Relaxed structures from a DFT study of Rh on Zr's site in ZrO2 (P21/c)

They can include metastable forms and reference structures, such as a clean host or a free molecule. Learned potentials proposed many of the starting structures, and made any amorphous part.

A periodic cell (O96RhZr47, net moment 1 μB), relaxed in r2SCAN:
144
Lattice="-4.2817 -10.4501 -5.2588 4.2817 -10.4501 5.2588 -11.1779 5.2251 5.2588" pbc="T T T"
Zr -3.395 -10.278 -3.745
O -4.961 -9.106 -2.742
O -4.5 -11.774 -2.452
O -4.47 -6.567 -2.51
O -2.625 -14.805 -1.811
O -7.784 -9.563 -1.819
O -2.629 -9.581 -1.81
O -2.606 -4.32 -1.838
Zr -6.066 -10.668 -1.505
Zr -6.041 -5.443 -1.524
Zr -3.821 -13.288 -1.096
Zr -8.965 -8.054 -1.1
Zr -3.813 -8.068 -1.11
O -2.095 -17.42 -0.811
O -7.259 -12.177 -0.794
O -2.09 -12.198 -0.812
O -12.389 -6.963 -0.81
O -7.238 -6.952 -0.806
O -2.094 -6.951 -0.813
O -0.25 -19.759 -0.131
O -5.395 -14.413 -0.111
O -0.236 -14.425 -0.118
O -10.53 -9.184 -0.12
O -5.39 -9.178 -0.11
O -0.261 -9.181 -0.122
O -10.55 -3.963 -0.117
O -0.242 -3.979 -0.115
O -5.363 -3.932 -0.137
O -4.925 -11.725 0.144
O -10.061 -6.496 0.116
O -4.912 -6.478 0.121
O -3.026 -3.451 0.748
O -3.064 -13.944 0.821
O -8.208 -8.723 0.815
O -3.068 -8.708 0.82
O -13.391 -3.507 0.816
O -8.209 -3.498 0.809
Zr -1.338 -18.105 1.101
Zr -6.498 -12.851 1.114
Zr -1.344 -12.848 1.102
Zr -11.636 -7.631 1.1
Zr -6.483 -7.611 1.109
Zr -1.35 -7.601 1.102
Zr -11.665 -2.4 1.095
Zr -6.484 -2.39 1.095
Zr -1.287 -2.342 1.106
Zr -4.245 -15.463 1.536
Zr 0.896 -15.468 1.521
Zr -9.402 -10.24 1.524
Zr -4.259 -10.229 1.533
Zr 0.837 -10.218 1.489
Zr -9.407 -5.009 1.527
Zr -4.237 -4.965 1.5
Zr 0.901 -4.999 1.523
Zr -4.251 0.217 1.528
O -2.517 -16.568 1.819
O -7.682 -11.34 1.828
O -2.519 -11.322 1.815
O -12.801 -6.107 1.823
O -7.681 -6.11 1.826
O -2.523 -6.075 1.802
O -7.679 -0.879 1.811
O -2.527 -0.874 1.827
O -5.827 -14.338 2.517
O -0.658 -14.316 2.513
O -10.977 -9.129 2.512
O -5.83 -9.104 2.52
O -0.663 -9.093 2.519
O -10.981 -3.884 2.512
O -5.826 -3.878 2.502
O -0.661 -3.859 2.514
O -5.831 1.347 2.51
O -5.359 -17.017 2.744
O -10.51 -11.839 2.739
O -0.192 -11.77 2.742
O -10.487 -6.583 2.749
O -10.511 -1.341 2.748
O -5.354 -1.341 2.742
O -5.354 -11.798 2.76
O -5.345 -6.558 2.753
O -0.213 -6.556 2.752
O -8.663 -14.792 3.421
O -3.491 -14.798 3.441
O -8.653 -9.579 3.442
O -3.499 -9.568 3.443
O 1.665 -9.538 3.411
O -8.651 -4.345 3.439
O -3.487 -4.311 3.41
O -8.656 0.886 3.437
Zr -6.933 -15.901 3.734
Zr -12.077 -10.688 3.728
Zr -6.94 -10.693 3.748
Zr -1.779 -10.668 3.739
Zr -12.087 -5.455 3.719
Zr -6.929 -5.451 3.735
Zr -1.783 -5.43 3.728
Zr -12.073 -0.221 3.736
Zr -6.94 -0.206 3.728
Zr 0.517 -13.246 4.127
Zr -9.851 -2.835 4.147
Zr -9.89 -13.347 4.176
Zr -4.691 -13.289 4.16
Zr -9.839 -8.07 4.153
Zr -4.696 -8.058 4.155
Zr 0.446 -8.021 4.175
Zr -4.698 -2.827 4.158
Zr -9.873 2.43 4.188
O -2.962 -12.182 4.445
O 2.306 -12.063 4.386
O -2.967 -6.945 4.443
O -8.128 -1.733 4.444
O -8.138 -12.201 4.452
O -8.12 -6.955 4.466
O -1.122 -9.176 5.14
O -6.268 -3.965 5.144
O -6.271 -9.189 5.151
O -10.951 -11.756 5.376
O -5.795 -11.729 5.383
O -0.619 -11.709 5.365
O -10.945 -6.498 5.371
O -5.79 -6.512 5.402
O -0.63 -6.498 5.377
O -10.939 -1.281 5.38
O -5.799 -1.271 5.372
O -10.78 3.784 5.566
O -9.087 -8.728 6.064
O -3.935 -8.719 6.063
O 1.202 -8.713 6.064
O -9.103 -3.509 6.059
O -3.945 -3.506 6.068
O -9.038 1.673 6.058
Zr -7.385 -2.389 6.348
Zr -7.363 -7.641 6.378
Zr -2.217 -7.621 6.363
Zr -5.122 -10.229 6.795
Zr -5.141 -5.017 6.797
O -8.555 -11.33 7.076
O -8.611 -6.138 7.066
O -3.421 -6.119 7.081
O -8.567 -0.902 7.087
O -6.692 -9.086 7.779
O -6.797 -3.913 7.777
O -6.287 -6.502 8.063
Rh -7.916 -5.355 8.74

A periodic cell (O96RhZr47, charge -1), relaxed in r2SCAN:
144
Lattice="-4.2817 -10.4501 -5.2588 4.2817 -10.4501 5.2588 -11.1779 5.2251 5.2588" pbc="T T T"
Zr -3.383 -10.233 -3.731
O -4.955 -9.109 -2.745
O -4.458 -11.803 -2.505
O -4.481 -6.57 -2.513
O -2.63 -14.805 -1.81
O -7.782 -9.584 -1.808
O -2.626 -9.575 -1.816
O -2.632 -4.339 -1.823
Zr -6.056 -10.679 -1.53
Zr -6.049 -5.449 -1.524
Zr -3.813 -13.289 -1.098
Zr -8.967 -8.07 -1.112
Zr -3.823 -8.06 -1.106
O -2.108 -17.427 -0.81
O -7.242 -12.196 -0.814
O -2.085 -12.192 -0.804
O -12.386 -6.953 -0.812
O -7.242 -6.966 -0.82
O -2.098 -6.957 -0.822
O -0.241 -19.64 -0.117
O -5.39 -14.422 -0.118
O -0.243 -14.416 -0.108
O -10.548 -9.178 -0.11
O -5.405 -9.182 -0.116
O -0.243 -9.191 -0.12
O -5.391 -3.984 -0.119
O -0.222 -3.959 -0.119
O -10.525 -3.936 -0.127
O -4.918 -11.722 0.118
O -10.061 -6.481 0.116
O -4.913 -6.505 0.119
O -4.742 -1.443 0.31
O -3.065 -13.945 0.817
O -8.23 -8.708 0.821
O -3.072 -8.721 0.801
O -3.009 -3.551 0.803
O -13.367 -3.493 0.814
O -8.19 -3.462 0.776
Zr -1.355 -18.075 1.095
Zr -1.331 -12.854 1.13
Zr -6.492 -12.846 1.106
Zr -11.636 -7.61 1.105
Zr -6.501 -7.607 1.102
Zr -1.353 -7.607 1.096
Zr -11.633 -2.393 1.093
Zr -1.334 -2.405 1.101
Zr -6.456 -2.328 1.073
Zr -4.257 -15.465 1.524
Zr 0.903 -15.453 1.536
Zr -9.414 -10.231 1.534
Zr -4.289 -10.209 1.524
Zr 0.873 -10.247 1.545
Zr -9.395 -4.971 1.502
Zr -4.256 -4.994 1.521
Zr 0.902 -5.011 1.529
Zr -4.266 0.174 1.51
O -2.525 -16.556 1.811
O -7.685 -11.329 1.815
O -2.559 -11.345 1.779
O -12.83 -6.103 1.819
O -7.676 -6.079 1.8
O -2.538 -6.12 1.828
O -7.685 -0.866 1.834
O -2.488 -0.877 1.824
O -5.813 -14.323 2.506
O -0.677 -14.326 2.519
O -10.987 -9.104 2.519
O -5.864 -9.097 2.507
O -0.737 -9.096 2.499
O -10.981 -3.879 2.506
O -5.816 -3.86 2.508
O -0.669 -3.893 2.515
O -5.833 1.341 2.521
O -5.341 -17.024 2.746
O -5.359 -11.779 2.737
O -10.498 -6.562 2.747
O -5.362 -6.562 2.746
O -0.198 -6.589 2.745
O -10.508 -1.343 2.744
O -10.511 -11.799 2.759
O -0.201 -11.76 2.774
O -5.373 -1.321 2.802
O -8.645 -14.8 3.446
O -3.491 -14.801 3.433
O -8.662 -9.578 3.449
O -3.574 -9.556 3.439
O 1.65 -9.571 3.429
O -3.499 -4.352 3.449
O -8.647 -4.326 3.423
Rh -1.862 -10.556 3.46
O -8.663 0.88 3.45
Zr -6.903 -15.883 3.732
Zr -12.093 -10.691 3.749
Zr -6.927 -10.668 3.736
Zr -12.08 -5.452 3.735
Zr -1.773 -5.462 3.732
Zr -6.928 -5.433 3.725
Zr -12.093 -0.205 3.726
Zr -6.938 -0.22 3.752
Zr -4.599 -13.224 4.142
Zr -9.842 -13.288 4.159
Zr 0.426 -13.239 4.177
Zr -9.848 -8.059 4.155
Zr -4.697 -8.052 4.161
Zr 0.415 -8.121 4.173
Zr -9.851 -2.832 4.16
Zr -4.696 -2.834 4.156
Zr -9.835 2.398 4.159
O -8.118 -12.185 4.443
O 2.209 -12.195 4.444
O -2.887 -12.111 4.407
O -8.117 -6.953 4.434
O -2.958 -6.973 4.447
O -8.129 -1.733 4.462
O -1.109 -9.283 5.14
O -6.283 -9.177 5.144
O -6.269 -3.955 5.142
O -10.945 -11.729 5.382
O -5.783 -11.708 5.371
O -10.939 -6.507 5.387
O -5.792 -6.484 5.379
O -0.637 -6.523 5.377
O -10.948 -1.268 5.374
O -5.799 -1.272 5.401
O -10.929 3.955 5.378
O -9.092 -8.71 6.068
O -3.961 -8.695 6.089
O 1.21 -8.735 6.074
O -9.102 -3.498 6.075
O -3.939 -3.49 6.077
O -9.082 1.736 6.08
Zr -2.205 -7.657 6.355
Zr -7.365 -7.615 6.36
Zr -7.373 -2.403 6.372
Zr -5.123 -10.228 6.785
Zr -5.112 -5.013 6.789
O -8.547 -11.323 7.064
O -8.558 -6.104 7.073
O -3.381 -6.105 7.072
O -8.551 -0.881 7.082
O -6.704 -9.101 7.77
O -6.694 -3.887 7.773
O -6.223 -6.567 8.006
Zr -7.804 -5.452 8.991

A periodic cell (O96RhZr47, charge -3), relaxed in r2SCAN:
144
Lattice="-4.2817 -10.4501 -5.2588 4.2817 -10.4501 5.2588 -11.1779 5.2251 5.2588" pbc="T T T"
Zr -3.427 -10.223 -3.758
O -5.007 -9.114 -2.715
O -4.51 -11.762 -2.511
O -4.489 -6.598 -2.523
O -2.642 -14.781 -1.807
O -7.811 -9.585 -1.776
O -2.647 -9.579 -1.823
O -2.7 -4.471 -1.782
Zr -6.074 -10.684 -1.516
Zr -6.054 -5.448 -1.537
Zr -3.839 -13.264 -1.122
Zr -8.983 -8.057 -1.096
Zr -3.819 -8.07 -1.1
O -2.086 -17.42 -0.82
O -7.262 -12.19 -0.777
O -2.104 -12.169 -0.819
O -12.349 -6.997 -0.848
O -7.23 -6.981 -0.833
O -2.072 -7.013 -0.824
O -5.4 -14.397 -0.128
O -0.26 -14.382 -0.121
O -10.545 -9.19 -0.108
O -5.402 -9.186 -0.095
O -0.236 -9.184 -0.109
O -10.526 -3.964 -0.117
O -5.432 -3.978 -0.112
O -0.246 -3.978 -0.123
O -0.16 -19.451 -0.043
O -4.928 -11.718 0.122
O -10.054 -6.492 0.126
O -4.906 -6.501 0.1
O -3.083 -13.913 0.814
O -8.228 -8.688 0.842
O -3.072 -8.718 0.829
O -13.313 -3.522 0.801
O -8.231 -3.462 0.842
O -3.1 -3.499 0.819
Zr -1.384 -2.328 1.01
Zr -1.334 -18.072 1.108
Zr -6.518 -12.854 1.109
Zr -1.329 -12.831 1.091
Zr -11.671 -7.605 1.097
Zr -6.488 -7.618 1.098
Zr -1.31 -7.646 1.111
Zr -11.648 -2.404 1.1
Zr -6.486 -2.39 1.106
Zr 0.906 -15.454 1.514
Zr -4.25 -15.444 1.517
Zr -9.422 -10.223 1.541
Zr -4.259 -10.235 1.537
Zr -9.41 -5.005 1.532
Zr -4.251 -5.014 1.517
Zr 0.893 -4.974 1.516
Zr -4.262 0.222 1.543
Zr 1.039 -10.277 1.619
O -2.51 -16.497 1.795
O -7.678 -11.311 1.816
O -2.53 -11.322 1.814
O -12.825 -6.092 1.817
O -7.656 -6.061 1.774
O -2.51 -6.102 1.795
O -7.677 -0.859 1.797
O -2.656 -0.969 1.925
O -5.813 -14.322 2.514
O -0.689 -14.34 2.498
O -10.982 -9.071 2.52
O -5.833 -9.104 2.519
O -0.685 -9.1 2.537
O -10.978 -3.881 2.521
O -5.826 -3.886 2.508
O -0.675 -3.856 2.505
O -5.845 1.349 2.524
O -5.32 -17.024 2.748
O -0.208 -11.816 2.737
O -5.339 -6.581 2.71
O -0.188 -6.57 2.743
O -5.354 -11.792 2.755
O -10.502 -11.719 2.766
O -10.494 -6.55 2.752
O -10.499 -1.359 2.756
O -5.384 -1.351 2.758
O -8.619 -14.816 3.45
O -3.504 -4.363 3.441
O -8.671 0.867 3.439
O -3.508 -14.807 3.462
O -8.672 -9.599 3.465
O -3.508 -9.592 3.455
O -8.671 -4.378 3.48
O 1.57 -9.687 3.607
Zr -6.921 -15.904 3.72
Zr -12.086 -10.656 3.744
Zr -6.932 -10.668 3.744
Zr -1.751 -10.663 3.728
Zr -6.922 -5.454 3.724
Zr -12.077 -5.434 3.739
Zr -1.759 -5.441 3.715
Zr -12.085 -0.23 3.739
Zr -6.947 -0.217 3.736
Zr -9.838 -13.302 4.118
Zr 0.463 -13.313 4.144
Zr -9.89 2.44 4.098
Zr -4.686 -13.276 4.162
Zr -4.689 -8.052 4.153
Zr 0.473 -8.087 4.164
Zr -9.833 -8.039 4.164
Zr -4.695 -2.851 4.17
Zr -9.848 -2.837 4.18
O 2.222 -12.415 4.304
O -8.054 -7.047 4.342
O -8.092 -12.196 4.432
O -2.951 -12.195 4.438
O -2.943 -6.978 4.415
O -8.11 -1.751 4.427
Rh 3.137 -10.666 4.594
O -6.249 -9.192 5.144
O -6.281 -3.957 5.118
O -1.133 -9.188 5.155
O -5.768 -6.475 5.289
O -10.936 -11.669 5.373
O -5.777 -11.72 5.381
O -0.631 -11.724 5.373
O -10.942 -6.492 5.376
O -0.638 -6.474 5.372
O -10.939 -1.269 5.379
O -5.783 -1.265 5.387
O -10.78 3.896 5.399
O -9.103 -8.706 6.091
O -3.94 -8.697 6.075
O -3.934 -3.5 6.066
O -9.12 -3.416 6.14
O -9.083 1.736 6.068
O 1.152 -8.641 6.161
Zr -7.331 -7.588 6.375
Zr -2.209 -7.602 6.359
Zr -7.351 -2.379 6.387
Zr -5.134 -10.222 6.793
O -8.483 -6.062 6.819
Zr -5.188 -5.032 6.821
O -3.333 -6.055 7.037
O -8.544 -11.335 7.058
O -8.54 -0.837 7.075
O -6.556 -3.741 7.702
O -6.754 -9.155 7.775
O -5.984 -6.716 7.818
